Relaxed structures: P-3m1 ZrS2(0001) on Fm-3m Cs2SnCl6(111)

4 cells of ZrS2(0001) on 1 of Cs2SnCl6(111), with [1-210] along [10-1]; the film is strained by −1.1% and −1.1% in the plane and +1.1% along its normal. The learned potential PET-MAD placed the film on the substrate, for up to three pairs of terminations. DFT then relaxed up to 6 Å on each side of the interface, with the rest of the substrate held and the rest of the film rigid, and the same atoms of each slab alone.

The interface (24 Cl, 8 Cs, 32 S, 4 Sn and 16 Zr atoms), relaxed in r2SCAN+rVV10:
84
Lattice="7.2744 0 0 -3.6372 6.2998 0 0 0 57.6" pbc="T T F"
Cl 1.733 1.007 6.676
Cl 5.534 1.004 6.679
Cs -0.001 4.2 6.662
Cl 3.634 4.295 6.674
Sn 7.271 0.001 8.076
Cl -0.002 1.998 9.509
Cl -1.909 5.303 9.508
Cl 1.906 5.302 9.508
Cs 3.64 2.105 9.608
Cs 0 0 12.579
Cl 3.637 0.098 12.649
Cl 1.904 3.101 12.649
Cl 5.371 3.101 12.649
Sn 3.637 2.1 14.064
Cl 1.904 1.099 15.48
Cl 5.371 1.099 15.48
Cl 3.637 4.102 15.48
Cs 0 4.2 15.549
Cs 3.637 2.1 18.519
Cl 0 2.198 18.588
Cl -1.734 5.201 18.588
Cl 1.734 5.201 18.588
Sn 0 4.2 20.004
Cl -1.734 3.199 21.419
Cl 1.734 3.199 21.419
Cl 0 6.202 21.419
Cs 0 0 21.489
Cl 1.722 1.016 24.538
Cl 5.541 1.016 24.536
Cs -0.003 4.217 24.453
Cl 3.632 4.324 24.541
Sn -0.008 0.022 25.976
Cs 3.627 2.126 27.318
Cl -0.01 2.045 27.356
Cl -1.897 5.315 27.362
Cl 1.878 5.315 27.358
S 1.787 1.101 30.427
S 5.425 1.101 30.426
S -0.031 4.251 30.424
S 3.606 4.252 30.426
Zr 3.605 0.048 31.887
Zr 7.243 0.051 31.88
Zr -1.848 3.202 31.886
Zr 1.785 3.202 31.885
S -0.032 2.148 33.345
S 3.606 2.151 33.347
S -1.853 5.303 33.345
S 1.79 5.303 33.345
S 1.782 1.109 36.306
S 5.419 1.109 36.306
S -0.036 4.259 36.306
S 3.601 4.259 36.306
Zr 3.601 0.059 37.766
Zr 7.238 0.059 37.766
Zr 1.782 3.208 37.766
Zr 5.42 3.208 37.766
S -0.036 2.159 39.226
S 3.601 2.159 39.226
S -1.855 5.309 39.226
S 1.782 5.309 39.226
S 1.782 1.109 42.224
S 5.419 1.109 42.224
S -0.036 4.259 42.224
S 3.601 4.259 42.224
Zr 3.601 0.059 43.685
Zr 7.238 0.059 43.685
Zr 1.782 3.208 43.685
Zr 5.42 3.208 43.685
S -0.036 2.159 45.145
S 3.601 2.159 45.145
S -1.855 5.309 45.145
S 1.782 5.309 45.145
S 1.785 1.106 48.06
S 5.423 1.106 48.06
S -0.033 4.256 48.06
S 3.604 4.256 48.06
Zr -0.028 0.049 49.512
Zr 3.61 0.049 49.512
Zr -1.846 3.199 49.512
Zr 1.791 3.199 49.512
S -0.031 2.154 50.97
S 3.607 2.154 50.97
S -1.849 5.304 50.97
S 1.788 5.304 50.97

The strained slab of P-3m1 ZrS2(0001) alone (32 S and 16 Zr atoms), relaxed in r2SCAN+rVV10:
48
Lattice="7.2744 0 0 -3.6372 6.2998 0 0 0 33.6" pbc="T T F"
S 1.774 1.111 6.549
S 5.409 1.11 6.549
S 3.591 4.259 6.55
S -0.045 4.26 6.551
Zr 3.59 0.056 8.011
Zr 7.228 0.056 8.005
Zr 1.771 3.206 8.011
Zr 5.409 3.207 8.01
S -0.046 2.161 9.463
S 3.592 2.162 9.464
S -1.866 5.313 9.463
S 1.774 5.313 9.464
S 1.775 1.118 12.386
S 5.412 1.118 12.386
S -0.044 4.268 12.386
S 3.593 4.268 12.386
Zr 3.594 0.068 13.847
Zr 7.231 0.068 13.847
Zr 1.775 3.218 13.847
Zr 5.412 3.218 13.847
S -0.044 2.168 15.307
S 3.593 2.168 15.307
S -1.862 5.318 15.307
S 1.775 5.318 15.307
S 1.775 1.118 18.305
S 5.412 1.118 18.305
S -0.044 4.268 18.305
S 3.593 4.268 18.305
Zr 3.594 0.068 19.765
Zr 7.231 0.068 19.765
Zr 1.775 3.218 19.765
Zr 5.412 3.218 19.765
S -0.044 2.168 21.225
S 3.593 2.168 21.225
S -1.862 5.318 21.225
S 1.775 5.318 21.225
S 1.778 1.115 24.14
S 5.415 1.115 24.14
S -0.04 4.265 24.14
S 3.597 4.265 24.14
Zr 3.602 0.058 25.592
Zr 7.24 0.058 25.592
Zr 1.784 3.208 25.592
Zr 5.421 3.208 25.592
S -0.038 2.163 27.05
S 3.599 2.163 27.05
S -1.857 5.313 27.05
S 1.781 5.313 27.05
